Relaxed structures from a DFT study of Lu vacancy in LuSi (Cmcm)

They can include metastable forms and reference structures, such as a clean host or a free molecule. Learned potentials proposed many of the starting structures, and made any amorphous part.

A periodic cell (Lu47Si48), relaxed in r2SCAN:
95
Lattice="-8.2702 10.2317 0 8.2702 10.2317 0 8.2702 0 -11.2452" pbc="T T T"
Lu 6.203 3.728 -10.333
Lu 10.349 3.674 -10.314
Si 4.171 5.891 -10.332
Si 8.236 5.891 -10.332
Lu 4.15 8.776 -10.319
Lu 8.257 8.777 -10.319
Lu 12.409 8.799 -10.311
Si 2.074 11.028 -10.313
Si 6.204 11.042 -10.307
Si 10.332 11.028 -10.313
Si 14.474 11.046 -10.31
Lu 6.203 13.917 -10.297
Lu 10.327 13.905 -10.314
Si 4.141 16.155 -10.303
Si 8.266 16.155 -10.303
Lu 8.268 19.03 -10.312
Si 4.125 4.314 -8.439
Si 8.282 4.315 -8.439
Lu 6.203 6.545 -8.419
Lu 10.334 6.55 -8.446
Lu 2.073 6.55 -8.446
Si 2.077 9.424 -8.441
Si 6.203 9.416 -8.447
Si 10.33 9.424 -8.441
Lu 0.004 11.674 -8.441
Lu 4.137 11.664 -8.433
Lu 8.27 11.664 -8.433
Lu 12.402 11.674 -8.441
Si 4.135 14.543 -8.431
Si 8.272 14.543 -8.431
Lu 6.204 16.789 -8.43
Si 6.204 19.668 -8.437
Lu 2.068 3.676 -6.559
Lu 6.203 3.676 -6.55
Si 4.131 5.922 -6.561
Si 8.275 5.922 -6.562
Lu 0.002 8.797 -6.564
Lu 4.135 8.797 -6.554
Lu 8.272 8.797 -6.554
Si -2.067 11.047 -6.567
Si 2.068 11.033 -6.559
Si 6.203 11.047 -6.551
Si 10.338 11.033 -6.559
Lu 2.068 13.907 -6.56
Lu 6.204 13.908 -6.569
Si 4.131 16.154 -6.557
Si 8.276 16.154 -6.557
Lu 4.135 19.029 -6.564
Lu 4.137 1.432 -4.686
Si 0.012 4.315 -4.679
Si 4.135 4.312 -4.688
Lu 2.063 6.55 -4.673
Lu 6.203 6.557 -4.689
Si -2.067 9.416 -4.671
Si 2.06 9.424 -4.678
Si 6.203 9.436 -4.682
Si 10.347 9.424 -4.678
Lu 0 11.664 -4.686
Lu 4.132 11.674 -4.678
Lu 8.274 11.674 -4.677
Si 0.002 14.543 -4.688
Si 4.125 14.546 -4.68
Lu 2.073 16.781 -4.673
Lu 6.204 16.776 -4.7
Si 2.074 0.796 -2.805
Lu 2.079 3.674 -2.805
Si -0.035 5.892 -2.786
Si 4.141 5.923 -2.816
Lu -4.12 8.776 -2.799
Lu -0.013 8.776 -2.799
Lu 4.138 8.799 -2.807
Lu 8.268 8.799 -2.807
Si -2.067 11.042 -2.812
Si 2.062 11.028 -2.806
Si 6.203 11.046 -2.809
Lu -2.067 13.917 -2.822
Lu 2.057 13.905 -2.805
Lu 6.203 13.959 -2.786
Si 4.171 16.122 -2.787
Si -0.004 16.155 -2.816
Lu 0.003 1.45 -0.937
Si 0.015 4.319 -0.937
Si 4.148 4.314 -0.937
Lu 2.096 6.544 -0.936
Si -6.194 9.417 -0.937
Si 2.06 9.417 -0.937
Si 6.203 9.437 -0.937
Si -2.067 9.479 -0.936
Lu -4.13 11.673 -0.937
Lu -0.004 11.674 -0.937
Lu 4.133 11.682 -0.937
Si -0.011 14.546 -0.937
Si 4.122 14.551 -0.937
Lu -2.067 16.791 -0.937
Lu 2.04 16.776 -0.937
